Relaxed structures from a DFT study of interstitial H in amorphous In-Ga-Zn oxide (In:Ga:Zn = 2:2:1)

They can include metastable forms and reference structures, such as a clean host or a free molecule. Learned potentials proposed many of the starting structures, and made any amorphous part.

A periodic cell (Ga28HIn28O98Zn14, charge +1), relaxed in r2SCAN:
169
Lattice="12.8972 0 0 0 12.8972 0 0 0 12.8972" pbc="T T T"
O 9.499 2.357 0.137
O 10.236 5.042 0.319
Zn 0.961 12.437 0.326
Ga 8.039 3.525 0.374
O 9.285 7.951 0.38
O 7.132 10.181 0.529
Ga 10.757 6.809 0.621
O 1.98 1.053 0.721
Ga 11.294 3.521 0.743
In 5.366 1.316 0.757
O 11.76 10.613 0.806
O 4.752 12.079 0.872
O 12.896 4.65 1.121
Ga 10.121 11.452 1.062
Ga 4.294 4.478 1.187
O 12.201 7.532 1.394
O 1.954 8.707 1.439
Ga 8.246 9 1.463
In 3.202 10.725 1.479
O 7.102 0.601 1.585
O 5.928 5.344 1.641
O 4.178 2.749 1.706
O 2.842 5.511 1.65
Zn 6.615 11.681 1.708
Zn 0.118 9.506 1.772
O 4.567 9.195 1.981
O 10.113 0.081 2.129
O 1.314 11.292 2.053
O 8.177 3.639 2.225
O 9.362 10.256 2.224
In 8.714 1.612 2.333
Zn 2.574 1.785 2.404
Ga 1.294 4.761 2.388
O 10.971 3.085 2.532
In 3.016 7.412 2.763
O 7.265 8.403 2.888
O 1.408 3.138 3.149
O 12.77 0.534 3.217
Zn 9.673 4.456 3.249
O 10.504 6.278 3.196
Ga 12.201 7.176 3.259
Ga 5.835 9.491 3.323
Ga 6.184 5.598 3.417
O 0.949 6.234 3.466
O 12.188 9.098 3.478
O 6.383 11.24 3.577
Ga 1.284 12.35 3.606
Ga 11.086 0.021 3.695
O 2.955 0.211 3.681
O 4.57 6.484 3.826
H 9.964 6.885 3.771
Zn 10.319 9.793 3.832
In 12.5 2.566 4.074
O 7.549 1.348 4.281
O 2.452 8.644 4.334
O 5.901 4.112 4.525
O 7.533 6.197 4.46
O 10.496 11.518 4.674
O 10.752 1.448 4.819
O 9.739 8.249 4.828
Ga 6.08 2.348 4.979
Zn 7.507 12.18 4.956
O 5.619 8.901 5.079
In 0.532 9.303 5.133
O 0.934 11.352 5.086
O 9.155 4.081 5.188
In 7.699 8.183 5.155
O 12.04 4.338 5.317
O 2.498 4.507 5.449
O 12.525 7.337 5.362
In 3.961 12.746 5.538
In 0.761 5.587 5.613
O 4.406 1.927 5.66
In 4.09 5.702 5.698
O 0.715 2.026 5.79
In 9.008 2.017 5.786
Ga 3.446 8.984 5.848
Zn 2.492 2.631 6.048
O 4.034 10.698 5.998
O 7.813 10.217 6.107
In 7.332 4.947 6.171
Ga 5.889 10.417 6.318
O 5.995 12.367 6.308
Ga 10.566 4.485 6.367
In 10.908 7.967 6.527
O 8.716 0.097 6.561
O 6.964 2.576 6.68
O 11.852 9.952 6.684
In 10.563 11.911 6.706
O 3.876 7.485 6.83
O 1.763 9.292 6.888
O 2.591 0.04 7.13
O 5.426 5.104 7.134
O 7.463 7.119 7.082
In 1.014 11.608 7.136
Zn 12.367 1.984 7.214
O 10.431 6.053 7.266
O 10.319 2.895 7.401
O 12.224 0.034 7.617
O 1.374 6.05 7.589
Zn 5.619 7.483 7.767
In 5.133 3.196 7.898
In 7.139 0.423 7.96
Ga 1.583 7.844 8.047
O 5.955 9.521 7.983
O 3.002 2.938 8.092
O 8.25 4.758 8.077
O 9.673 8.388 8.213
Ga 8.866 6.579 8.274
In 8.217 9.993 8.28
O 9.98 11.159 8.529
O 5.323 1.215 8.773
Ga 9.079 3.309 8.814
O 12.717 8.03 8.754
In 11.558 9.821 8.834
In 3.262 0.774 8.93
O 0.032 2.804 8.88
In 1.582 4.356 8.894
O 0.509 11.065 9.138
O 7.139 11.625 9.206
Zn 5.325 10.719 9.348
O 8.087 1.888 9.388
O 2.609 8.505 9.456
O 5.505 7.338 9.725
In 12.69 0.246 9.819
O 3.167 5.669 9.837
O 3.686 11.666 9.798
O 5.417 3.654 9.944
O 10.986 1.395 10.223
O 10.065 4.069 10.225
O 0.016 4.983 10.249
O 8.516 6.655 10.153
O 1.732 0.833 10.269
Ga 11.768 3.215 10.304
Ga 3.758 7.356 10.345
In 2.077 10.384 10.383
O 8.011 9.304 10.478
In 12.662 7.108 10.579
Ga 7.037 7.723 10.616
In 6.27 1.897 10.702
Ga 4.053 4.411 10.837
O 11.091 9.525 10.821
O 2.55 3.504 11.436
Ga 9.509 5.445 11.363
Zn 9.602 8.481 11.36
O 5.48 10.588 11.386
O 7.395 0.361 11.549
In 9.415 0.909 11.473
O 10.838 6.835 11.524
In 7.563 11.185 11.465
O 0.736 9.22 11.64
O 4.456 0.939 11.663
O 12.75 12.127 11.682
Ga 4.267 11.97 11.796
Zn 2.46 1.616 11.891
Ga 12.166 10.426 11.939
O 1.249 6.606 11.954
O 3.687 8.22 11.999
O 12.261 3.034 12.097
In 0.912 4.555 12.173
O 7.861 5.026 12.197
O 2.652 11.161 12.324
O 9.536 11.789 12.254
O 4.678 5.187 12.373
O 6.539 7.603 12.389
O 6.449 2.819 12.648
Ga 1.94 8.126 12.614
Ga 6.35 5.863 12.803
Zn 5.365 9.134 12.833

A periodic cell (Ga28HIn28O98Zn14, charge +1), relaxed in HSE06:
169
Lattice="12.8972 0 0 0 12.8972 0 0 0 12.8972" pbc="T T T"
O 9.524 2.34 0.129
O 10.268 5.053 0.297
Ga 8.069 3.495 0.358
O 9.284 7.962 0.364
Zn 0.943 12.43 0.355
O 7.139 10.183 0.525
Ga 10.752 6.824 0.591
O 1.975 1.043 0.714
In 5.348 1.329 0.735
Ga 11.338 3.55 0.741
O 11.79 10.649 0.807
O 4.723 12.081 0.874
O 0.051 4.655 1.086
Ga 10.136 11.455 1.077
Ga 4.295 4.488 1.197
O 12.172 7.538 1.402
O 1.956 8.694 1.438
Ga 8.256 9.009 1.461
In 3.196 10.716 1.469
O 7.057 0.592 1.564
O 4.176 2.752 1.685
O 5.934 5.338 1.655
O 2.857 5.526 1.682
Zn 6.566 11.674 1.701
Zn 0.113 9.5 1.782
O 4.56 9.206 1.995
O 1.33 11.284 2.071
O 10.081 0.082 2.154
O 8.22 3.594 2.207
O 9.394 10.241 2.218
In 8.648 1.569 2.34
Zn 2.569 1.783 2.397
Ga 1.299 4.77 2.389
O 11.057 3.138 2.529
In 3.02 7.421 2.773
O 7.273 8.405 2.875
O 12.766 0.525 3.232
O 1.417 3.149 3.15
O 10.504 6.269 3.238
Zn 9.705 4.423 3.251
Ga 12.184 7.172 3.259
Ga 5.846 9.483 3.323
Ga 6.166 5.596 3.434
O 0.911 6.22 3.475
O 12.191 9.086 3.49
O 6.397 11.226 3.571
Ga 1.276 12.34 3.623
Ga 11.076 0.045 3.705
O 2.935 0.214 3.702
O 4.552 6.471 3.841
H 9.959 6.875 3.796
Zn 10.326 9.806 3.851
In 12.519 2.57 4.077
O 7.542 1.336 4.283
O 2.429 8.605 4.358
O 5.931 4.089 4.505
O 7.502 6.205 4.479
O 10.525 11.534 4.692
O 10.737 1.485 4.796
O 9.724 8.262 4.836
Ga 6.074 2.34 4.986
Zn 7.494 12.181 4.963
O 5.647 8.896 5.074
In 0.519 9.291 5.15
O 0.932 11.332 5.098
O 9.149 4.08 5.191
In 7.695 8.179 5.161
O 12.053 4.315 5.372
O 12.513 7.343 5.387
O 2.482 4.543 5.474
In 3.949 12.742 5.54
O 4.398 1.91 5.64
In 0.739 5.601 5.619
In 4.072 5.727 5.719
O 0.73 2.006 5.777
In 9.002 2.022 5.784
Ga 3.419 8.991 5.859
O 4.043 10.69 5.938
Zn 2.498 2.655 6.022
O 7.81 10.22 6.115
In 7.319 4.94 6.163
Ga 5.888 10.415 6.303
O 5.984 12.363 6.307
Ga 10.552 4.486 6.373
In 10.883 7.97 6.523
O 8.719 0.11 6.563
O 6.954 2.563 6.675
O 11.845 9.936 6.697
In 10.556 11.916 6.716
O 3.891 7.502 6.827
O 1.757 9.291 6.896
O 5.413 5.063 7.101
O 7.449 7.125 7.083
In 0.999 11.615 7.135
O 2.604 12.893 7.146
Zn 12.387 1.985 7.206
O 10.411 6.062 7.255
O 10.294 2.899 7.397
O 12.221 0.032 7.62
O 1.372 6.07 7.591
Zn 5.623 7.534 7.769
In 5.13 3.189 7.909
In 7.135 0.426 7.952
O 5.945 9.549 7.976
O 3.001 2.945 8.088
O 8.24 4.766 8.058
Ga 1.563 7.857 8.062
O 9.656 8.392 8.207
Ga 8.849 6.583 8.264
In 8.212 10.003 8.271
O 9.98 11.145 8.514
O 5.312 1.208 8.768
Ga 9.062 3.317 8.8
O 12.714 8.039 8.787
In 11.554 9.819 8.835
In 3.262 0.766 8.922
O 0.022 2.843 8.857
In 1.585 4.369 8.863
O 0.511 11.065 9.133
O 7.148 11.631 9.192
O 8.052 1.908 9.346
Zn 5.334 10.744 9.355
O 2.603 8.503 9.464
O 5.501 7.359 9.724
In 12.698 0.233 9.822
O 3.675 11.664 9.812
O 5.404 3.628 9.948
O 3.167 5.659 9.862
O 8.505 6.646 10.147
O 1.726 0.864 10.239
O 11.005 1.381 10.236
O 10.065 4.068 10.208
O 0.044 4.987 10.236
Ga 11.768 3.211 10.291
Ga 3.757 7.352 10.344
In 2.072 10.382 10.381
O 7.999 9.306 10.476
In 12.662 7.082 10.575
Ga 7.036 7.717 10.616
In 6.289 1.883 10.69
O 11.082 9.567 10.82
Ga 4.062 4.402 10.853
Zn 9.605 8.496 11.342
Ga 9.513 5.442 11.35
O 5.493 10.604 11.392
O 7.446 0.356 11.501
In 9.456 0.891 11.501
O 2.58 3.504 11.493
O 10.834 6.846 11.5
In 7.571 11.188 11.466
O 0.739 9.234 11.645
O 4.472 0.926 11.662
O 12.767 12.128 11.675
Ga 4.261 11.962 11.801
Zn 2.455 1.607 11.884
Ga 12.175 10.433 11.939
O 1.231 6.618 11.958
O 3.684 8.21 11.997
O 12.27 3.058 12.078
In 0.933 4.559 12.145
O 7.883 5.019 12.219
O 2.658 11.139 12.322
O 9.539 11.79 12.278
O 4.705 5.169 12.384
O 6.536 7.583 12.382
O 6.482 2.791 12.628
Ga 1.939 8.132 12.609
Ga 6.37 5.849 12.822
Zn 5.376 9.126 12.823

A periodic cell (Ga28In28O98Zn14), relaxed in r2SCAN:
168
Lattice="12.8972 0 0 0 12.8972 0 0 0 12.8972" pbc="T T T"
O 9.486 2.342 0.127
O 10.248 4.995 0.235
Ga 8.054 3.549 0.361
O 9.268 7.899 0.441
Zn 0.924 12.447 0.374
O 7.144 10.184 0.545
O 1.956 1.066 0.732
Ga 11.28 3.495 0.728
In 5.395 1.325 0.764
O 11.793 10.701 0.828
Ga 10.68 6.71 0.904
O 4.762 12.094 0.882
O 12.877 4.629 1.116
Ga 10.118 11.471 1.075
Ga 4.274 4.478 1.173
O 12.246 7.595 1.308
O 1.974 8.719 1.439
Ga 8.25 8.993 1.487
In 3.204 10.721 1.476
O 7.139 0.621 1.592
O 5.899 5.353 1.634
O 2.815 5.501 1.633
O 4.176 2.748 1.698
Zn 0.085 9.466 1.74
Zn 6.638 11.7 1.713
O 4.582 9.212 1.976
O 10.109 0.087 2.15
O 1.327 11.296 2.065
O 8.181 3.683 2.21
O 9.373 10.258 2.223
In 8.759 1.665 2.331
Zn 2.566 1.797 2.408
Ga 1.264 4.773 2.388
O 10.923 3.032 2.51
O 10.581 6.226 2.795
In 2.971 7.396 2.771
O 7.259 8.421 2.911
O 12.775 0.539 3.229
O 1.392 3.15 3.152
Zn 9.677 4.577 3.216
Ga 12.129 7.169 3.214
Ga 5.829 9.507 3.335
Ga 6.156 5.596 3.41
O 0.937 6.262 3.451
O 12.178 9.094 3.47
O 6.376 11.258 3.58
Ga 1.286 12.348 3.613
Ga 11.091 0.024 3.706
O 2.946 0.238 3.705
O 4.538 6.481 3.815
Zn 10.321 9.791 3.834
In 12.47 2.584 4.059
O 7.536 1.362 4.277
O 2.457 8.651 4.339
O 5.863 4.107 4.513
O 7.478 6.202 4.472
O 10.524 11.518 4.686
O 10.749 1.452 4.828
O 9.74 8.358 4.924
Ga 6.064 2.349 4.978
Zn 7.491 12.193 4.965
In 7.722 8.183 5.141
O 5.621 8.909 5.087
In 0.529 9.289 5.113
O 0.95 11.337 5.086
O 9.145 4.1 5.158
O 12.005 4.38 5.265
O 12.508 7.342 5.364
O 2.483 4.521 5.453
In 0.744 5.601 5.598
In 3.937 12.747 5.561
O 4.391 1.935 5.688
In 4.088 5.703 5.695
In 8.996 2.034 5.77
O 0.682 2.077 5.791
Ga 3.441 8.979 5.862
Zn 2.469 2.643 6.048
O 4.025 10.695 6.022
O 7.793 10.247 6.127
In 7.32 4.949 6.164
Ga 10.546 4.506 6.344
Ga 5.883 10.417 6.33
O 5.975 12.378 6.315
In 10.916 7.98 6.55
O 8.71 0.114 6.558
O 6.953 2.584 6.673
O 11.891 9.983 6.729
In 10.552 11.907 6.714
O 3.889 7.479 6.829
O 1.75 9.27 6.887
O 2.549 0.022 7.139
O 5.417 5.095 7.132
O 7.464 7.127 7.085
In 0.975 11.565 7.144
Zn 12.335 1.984 7.212
O 10.433 6.058 7.275
O 10.315 2.906 7.378
O 12.215 0.037 7.622
O 1.344 6.055 7.589
Zn 5.624 7.484 7.774
In 5.116 3.183 7.884
In 7.136 0.415 7.964
O 8.254 4.75 8.049
O 5.948 9.52 7.997
O 2.984 2.938 8.089
Ga 1.544 7.845 8.07
O 9.68 8.392 8.241
Ga 8.861 6.579 8.274
In 8.212 9.982 8.289
O 9.963 11.165 8.535
O 5.312 1.206 8.77
Ga 9.079 3.31 8.803
O 12.697 8.032 8.798
In 3.25 0.764 8.924
O 0.019 2.798 8.88
In 1.562 4.359 8.89
In 11.532 9.82 8.873
O 0.501 11.065 9.163
O 7.136 11.618 9.213
O 8.079 1.889 9.379
Zn 5.321 10.716 9.364
O 2.6 8.512 9.454
O 5.493 7.354 9.733
In 12.691 0.255 9.819
O 3.163 5.669 9.82
O 3.685 11.667 9.807
O 5.401 3.647 9.931
O 8.457 6.61 10.124
O 10.971 1.389 10.211
O 10.055 4.063 10.214
O 1.732 0.846 10.271
Ga 11.756 3.213 10.306
O 0.002 4.971 10.258
Ga 3.743 7.359 10.348
In 2.074 10.386 10.402
O 8.034 9.291 10.509
In 12.617 7.093 10.624
Ga 7.04 7.719 10.619
In 6.26 1.899 10.698
Ga 4.041 4.41 10.825
O 11.049 9.595 10.862
O 2.547 3.503 11.443
Ga 9.521 5.467 11.354
O 5.481 10.591 11.399
O 7.379 0.353 11.538
In 9.399 0.908 11.461
O 10.786 6.859 11.484
Zn 9.626 8.479 11.46
In 7.568 11.173 11.476
O 4.455 0.949 11.675
O 0.724 9.23 11.657
O 12.763 12.151 11.687
Ga 4.274 11.979 11.809
Zn 2.454 1.611 11.902
O 1.277 6.594 11.925
O 3.669 8.231 11.997
Ga 12.171 10.454 11.958
O 12.27 3 12.092
In 0.901 4.547 12.176
O 7.854 5.047 12.193
O 2.66 11.17 12.332
O 9.525 11.806 12.27
O 4.669 5.185 12.36
O 6.522 7.607 12.389
O 6.461 2.826 12.638
Ga 1.919 8.117 12.623
Ga 6.34 5.865 12.798
Zn 5.36 9.136 12.846

A periodic cell (Ga28HIn28O98Zn14, charge -1), relaxed in r2SCAN:
169
Lattice="12.8972 0 0 0 12.8972 0 0 0 12.8972" pbc="T T T"
O 9.546 2.43 0.027
O 10.375 5.044 0.076
O 9.301 7.892 0.328
Zn 1.009 12.347 0.277
Ga 8.115 3.598 0.36
O 7.216 10.26 0.49
Ga 11.367 3.522 0.593
O 2.161 0.848 0.755
In 5.673 1.393 0.776
O 11.789 10.496 0.758
O 5.042 12.268 0.823
Ga 10.619 6.681 0.936
O 0.054 4.596 1.017
Ga 10.166 11.335 0.976
Ga 4.254 4.415 1.075
O 12.198 7.493 1.338
Ga 8.239 8.969 1.366
O 1.925 8.486 1.488
O 7.484 0.748 1.576
In 3.38 11.287 1.649
O 4.293 2.699 1.689
O 2.812 5.383 1.658
O 5.809 5.376 1.684
Zn 0.144 9.354 1.73
Zn 6.956 11.821 1.675
O 4.568 9.554 1.889
O 1.309 11.186 1.97
O 10.259 12.871 1.953
O 11.109 2.823 2.24
O 8.268 3.723 2.192
O 9.373 10.195 2.176
In 9.173 1.794 2.31
Zn 2.664 1.759 2.355
Ga 1.253 4.647 2.363
O 10.433 6.243 2.791
O 7.209 8.427 2.778
In 2.773 7.222 2.863
O 1.396 3 3.087
Ga 12.064 7.086 3.237
Ga 5.857 9.617 3.209
O 12.756 0.452 3.311
Zn 9.044 5.068 3.39
Ga 5.9 5.603 3.482
O 0.849 6.113 3.453
O 12.168 9.033 3.461
O 6.469 11.339 3.493
Ga 1.23 12.204 3.53
O 3.027 12.779 3.459
Ga 11.046 12.798 3.598
Zn 10.313 9.722 3.782
In 12.382 2.528 3.92
O 4.366 6.483 4.004
O 7.369 1.347 4.298
O 10.365 1.476 4.34
O 7.468 6.151 4.281
O 2.354 8.541 4.412
O 5.862 4.091 4.536
O 10.509 11.458 4.659
Ga 5.931 2.323 4.939
O 9.702 8.273 4.852
Zn 7.451 12.285 4.903
O 11.798 4.352 4.971
In 7.683 8.164 5.024
O 5.682 8.976 4.959
O 0.964 11.266 5.051
O 8.974 4.113 5.191
In 0.454 9.221 5.151
O 2.395 4.466 5.343
O 12.43 7.241 5.344
O 4.205 1.845 5.374
In 3.935 12.691 5.47
In 0.576 5.428 5.645
In 8.861 2.032 5.683
O 0.54 2.072 5.706
Ga 3.395 9.054 5.816
Zn 2.378 2.602 5.923
O 4.079 10.702 5.946
In 3.716 5.856 5.973
In 7.167 4.947 6.136
O 7.85 10.214 6.107
Ga 10.494 4.453 6.237
Ga 5.947 10.402 6.275
O 5.971 12.358 6.302
O 8.707 0.126 6.529
In 10.833 7.911 6.52
O 6.771 2.562 6.67
O 11.827 9.886 6.673
In 10.493 11.842 6.686
O 3.989 7.704 6.876
O 1.753 9.411 6.886
O 7.432 7.048 6.955
O 2.55 0.066 7.058
O 5.277 5.155 7.129
In 0.986 11.604 7.097
Zn 12.305 1.964 7.208
O 10.384 5.971 7.228
O 10.281 2.845 7.273
H 0.126 4.346 7.261
O 1.772 6.253 7.342
O 12.174 12.879 7.523
Zn 5.687 7.516 7.788
In 7.097 0.417 7.924
In 5.082 3.245 7.92
O 2.95 2.94 7.998
O 8.165 4.69 8.003
Ga 1.68 7.958 8.04
O 6.007 9.531 7.961
Ga 8.797 6.505 8.227
O 9.618 8.294 8.21
In 8.228 9.945 8.268
O 9.995 11.078 8.516
In 1.464 4.389 8.591
O 5.282 1.231 8.736
Ga 9.054 3.274 8.726
O 12.793 7.99 8.691
In 11.644 9.813 8.812
In 3.244 0.764 8.883
O 0.009 2.468 8.982
O 0.554 11.108 9.14
O 7.168 11.621 9.191
O 8.031 1.876 9.3
Zn 5.347 10.708 9.323
O 2.674 8.584 9.463
O 5.484 7.371 9.735
O 3.741 11.69 9.745
In 12.737 0.32 9.815
O 3.102 5.643 9.842
O 5.382 3.667 9.94
O 10.041 4.024 10.132
O 0.061 4.892 10.106
O 8.305 6.504 10.057
O 10.907 1.305 10.234
O 1.828 0.799 10.338
Ga 11.711 3.116 10.265
Ga 3.734 7.342 10.346
In 2.156 10.463 10.437
In 12.611 7.006 10.482
O 8.051 9.254 10.471
In 6.289 1.913 10.653
Ga 7.02 7.708 10.656
O 11.187 9.508 10.781
Ga 4.033 4.429 10.851
O 10.712 6.848 11.123
Ga 9.491 5.465 11.26
Zn 9.679 8.485 11.343
O 5.504 10.589 11.359
In 7.588 11.157 11.416
In 9.405 0.855 11.541
O 7.377 0.351 11.553
O 4.551 1.004 11.633
O 0.87 9.318 11.684
O 12.771 12.138 11.666
O 2.728 3.51 11.798
Ga 4.404 12.052 11.788
Zn 2.597 1.578 11.949
O 1.213 6.621 11.851
Ga 12.245 10.409 11.908
O 12.353 2.982 11.986
O 3.682 8.176 12.004
In 0.958 4.55 12.061
O 9.562 11.711 12.176
O 4.726 5.247 12.342
O 7.905 5.177 12.318
O 6.514 7.692 12.441
O 2.825 11.252 12.374
O 6.547 2.904 12.564
Ga 1.946 8.09 12.636
Ga 6.348 5.949 12.894
Zn 5.262 9.216 12.872

A periodic cell (Ga28HIn28O98Zn14, charge -1), relaxed in HSE06:
169
Lattice="12.8972 0 0 0 12.8972 0 0 0 12.8972" pbc="T T T"
O 9.566 2.428 0.027
Ga 6.359 5.947 0.012
O 10.4 5.061 0.058
O 9.309 7.892 0.313
Zn 1.035 12.337 0.283
Ga 8.131 3.59 0.354
O 7.248 10.276 0.487
Ga 11.395 3.545 0.589
O 2.152 0.874 0.742
In 5.7 1.411 0.791
O 11.823 10.502 0.751
O 5.053 12.303 0.841
O 0.09 4.589 0.992
Ga 10.602 6.681 0.955
Ga 10.195 11.319 0.983
Ga 4.268 4.425 1.106
O 12.176 7.487 1.359
Ga 8.255 8.976 1.356
O 1.917 8.446 1.485
O 7.509 0.766 1.582
O 4.31 2.7 1.684
O 2.822 5.374 1.691
O 5.821 5.382 1.7
Zn 0.146 9.338 1.737
In 3.404 11.312 1.664
Zn 6.968 11.836 1.673
O 4.587 9.592 1.888
O 1.338 11.186 1.976
O 10.28 12.854 1.956
O 11.158 2.812 2.223
O 8.306 3.707 2.178
O 9.41 10.172 2.169
Zn 2.667 1.763 2.345
In 9.228 1.798 2.268
Ga 1.252 4.641 2.362
O 10.419 6.236 2.8
O 7.224 8.421 2.752
In 2.729 7.206 2.885
O 1.398 3.002 3.095
Ga 12.049 7.082 3.246
Ga 5.884 9.612 3.201
O 12.755 0.442 3.353
Zn 9.014 5.069 3.396
Ga 5.879 5.63 3.495
O 0.822 6.096 3.453
O 12.17 9.023 3.473
O 6.502 11.327 3.483
Ga 1.231 12.189 3.537
O 3.021 12.771 3.464
Ga 11.04 12.805 3.61
Zn 10.318 9.73 3.801
In 12.394 2.524 3.925
O 4.343 6.499 4.005
O 7.304 1.362 4.325
O 10.325 1.487 4.304
O 7.452 6.151 4.288
O 2.308 8.503 4.442
O 5.834 4.112 4.535
O 10.527 11.467 4.679
O 9.697 8.279 4.865
O 5.743 8.962 4.943
Zn 7.399 12.323 4.898
Ga 5.885 2.351 4.956
O 11.799 4.329 5.005
In 7.694 8.152 5.029
O 0.965 11.246 5.056
O 8.95 4.114 5.197
In 0.427 9.212 5.171
O 4.169 1.832 5.351
O 2.379 4.505 5.359
O 12.409 7.231 5.353
In 3.923 12.686 5.474
In 8.827 2.039 5.655
O 0.538 2.069 5.708
In 0.559 5.437 5.66
Ga 3.344 9.069 5.827
O 4.103 10.682 5.819
Zn 2.37 2.633 5.908
In 3.712 5.876 5.972
In 7.14 4.945 6.142
O 7.856 10.215 6.133
Ga 10.469 4.448 6.239
Ga 5.954 10.388 6.255
O 5.947 12.346 6.319
O 8.689 0.152 6.529
In 10.814 7.906 6.529
O 6.727 2.599 6.671
O 11.819 9.854 6.682
In 10.456 11.848 6.691
O 7.413 7.037 6.948
O 3.984 7.72 6.855
O 1.744 9.426 6.9
O 2.567 0.015 7.075
O 5.25 5.149 7.124
In 0.961 11.62 7.088
Zn 12.296 1.95 7.206
O 10.37 5.968 7.224
O 10.25 2.841 7.26
H 0.163 4.323 7.268
O 1.761 6.274 7.358
O 12.151 12.86 7.5
Zn 5.678 7.546 7.781
In 7.085 0.405 7.927
In 5.079 3.257 7.946
O 5.988 9.55 7.949
O 2.955 2.948 7.999
O 8.158 4.693 7.991
Ga 1.675 7.976 8.057
Ga 8.776 6.503 8.222
O 9.583 8.281 8.198
In 8.221 9.942 8.264
O 9.995 11.052 8.499
In 1.496 4.402 8.577
O 5.276 1.229 8.735
Ga 9.033 3.272 8.71
O 12.797 8.01 8.712
In 11.661 9.832 8.813
In 3.256 0.746 8.878
O 12.872 2.429 8.987
O 0.558 11.128 9.134
O 7.178 11.615 9.188
O 7.993 1.887 9.26
Zn 5.358 10.713 9.338
O 2.679 8.603 9.469
O 5.486 7.404 9.73
In 12.753 0.326 9.83
O 3.746 11.688 9.759
O 3.121 5.656 9.86
O 5.374 3.65 9.956
O 10.028 4.004 10.123
O 0.093 4.875 10.074
O 8.281 6.487 10.053
O 1.845 0.808 10.32
O 10.908 1.27 10.269
Ga 11.686 3.08 10.262
Ga 3.742 7.359 10.339
In 12.592 6.948 10.436
In 2.163 10.486 10.443
O 8.053 9.252 10.473
In 6.302 1.901 10.651
Ga 7.022 7.708 10.658
O 11.2 9.53 10.776
Ga 4.043 4.437 10.867
O 10.696 6.837 11.048
Ga 9.486 5.46 11.247
Zn 9.7 8.485 11.324
O 5.519 10.603 11.376
In 7.603 11.151 11.418
O 7.416 0.342 11.523
In 9.429 0.831 11.584
O 4.579 1.004 11.639
O 0.907 9.358 11.7
O 12.8 12.137 11.661
O 2.718 3.52 11.772
O 1.163 6.631 11.84
Ga 4.425 12.061 11.808
Zn 2.619 1.586 11.936
Ga 12.267 10.413 11.903
O 12.348 3.009 11.968
In 0.963 4.553 12.032
O 3.675 8.152 12.009
O 9.572 11.703 12.196
O 7.919 5.177 12.336
O 4.748 5.218 12.366
O 6.506 7.682 12.436
O 2.854 11.265 12.389
O 6.583 2.88 12.551
Ga 1.936 8.082 12.624
Zn 5.252 9.209 12.873
